Relaxed surfaces of LaAg2Al3 (P6/mmm)

Miller indices refer to the conventional cell with roughly a = 5.7 Å, c = 4.3 Å. A slab's termination, or an adsorbate's site, needn't be the most stable one. Unless it was free, the lattice is the bulk crystal's, which may come from another functional.

A (10-10) slab (4 Ag, 6 Al and 2 La atoms), relaxed in RPBE with the first 6 atoms held:
12
Lattice="4.4534 0 0 0 5.6817 0 0 0 23.8408" pbc="T T F"
Al 2.227 2.841 6.549
La 0 0 6.666
Ag 0 2.841 8.201
Al 2.227 1.42 9.03
Al 2.227 4.261 9.03
Ag 0 0 9.85
Al 2.227 0 11.545
La 0 2.841 11.535
Ag 0 0 13.801
Al 2.227 1.464 13.873
Al 2.227 4.218 13.873
Ag 0 2.841 14.699

A (10-10) slab (4 Ag, 6 Al and 2 La atoms), relaxed in RPBE with the first 6 atoms held:
12
Lattice="4.4534 0 0 0 5.6817 0 0 0 23.8408" pbc="T T F"
Ag 0 2.841 6.687
Al 2.227 1.465 7.513
Al 2.227 4.216 7.513
Ag 0 0 7.596
Al 2.227 0 9.85
La 0 2.841 9.85
Ag 0 0 11.507
Al 2.227 1.401 12.408
Al 2.227 4.281 12.408
Ag 0 2.841 13.154
La 0 0 14.719
Al 2.227 2.841 14.851

A (10-10) slab with H added as an adsorbate (8 Ag, 12 Al, 1 H and 4 La atoms), relaxed in RPBE with the first 12 atoms held:
25
Lattice="4.4534 5.6817 0 -4.4534 5.6817 0 0 0 23.8408" pbc="T T F"
Ag 0 2.841 6.687
Ag 0 8.523 6.687
Al -2.227 4.216 7.513
Al 2.227 4.216 7.513
Al -2.227 7.147 7.513
Al 2.227 7.147 7.513
Ag 0 0 7.596
Ag 0 5.682 7.596
La 0 2.841 9.85
Al -2.227 5.682 9.85
Al 2.227 5.682 9.85
La 0 8.523 9.85
Ag -0.001 0.003 11.54
Ag 0.001 5.685 11.54
Al -2.227 4.257 12.271
Al 2.227 7.106 12.348
Al 2.227 4.271 12.427
Al -2.227 7.06 12.487
Ag -0.021 2.841 13.191
Ag 0.021 8.523 13.191
Al -2.227 2.922 14.845
La 0.095 5.688 14.774
La 4.359 5.688 14.774
Al 2.227 2.85 14.908
H 2.227 6.937 15.582

A (10-10) slab with H added as an adsorbate (8 Ag, 12 Al, 1 H and 4 La atoms), relaxed in RPBE with the first 12 atoms held:
25
Lattice="4.4534 5.6817 0 -4.4534 5.6817 0 0 0 23.8408" pbc="T T F"
Ag 0 2.841 6.687
Ag 0 8.523 6.687
Al -2.227 4.216 7.513
Al 2.227 4.216 7.513
Al -2.227 7.147 7.513
Al 2.227 7.147 7.513
Ag 0 0 7.596
Ag 0 5.682 7.596
La 0 2.841 9.85
Al -2.227 5.682 9.85
Al 2.227 5.682 9.85
La 0 8.523 9.85
Ag 0 0 11.538
Ag 0 5.682 11.538
Al -2.227 4.272 12.437
Al 2.227 4.311 12.412
Al -2.227 7.052 12.412
Al 2.227 7.091 12.437
Ag 0.001 2.841 13.182
Ag -0.001 8.523 13.182
La 0 0 14.73
Al 2.227 2.841 14.729
La 0 5.682 14.73
Al -2.227 2.841 14.911
H 2.227 2.841 16.379
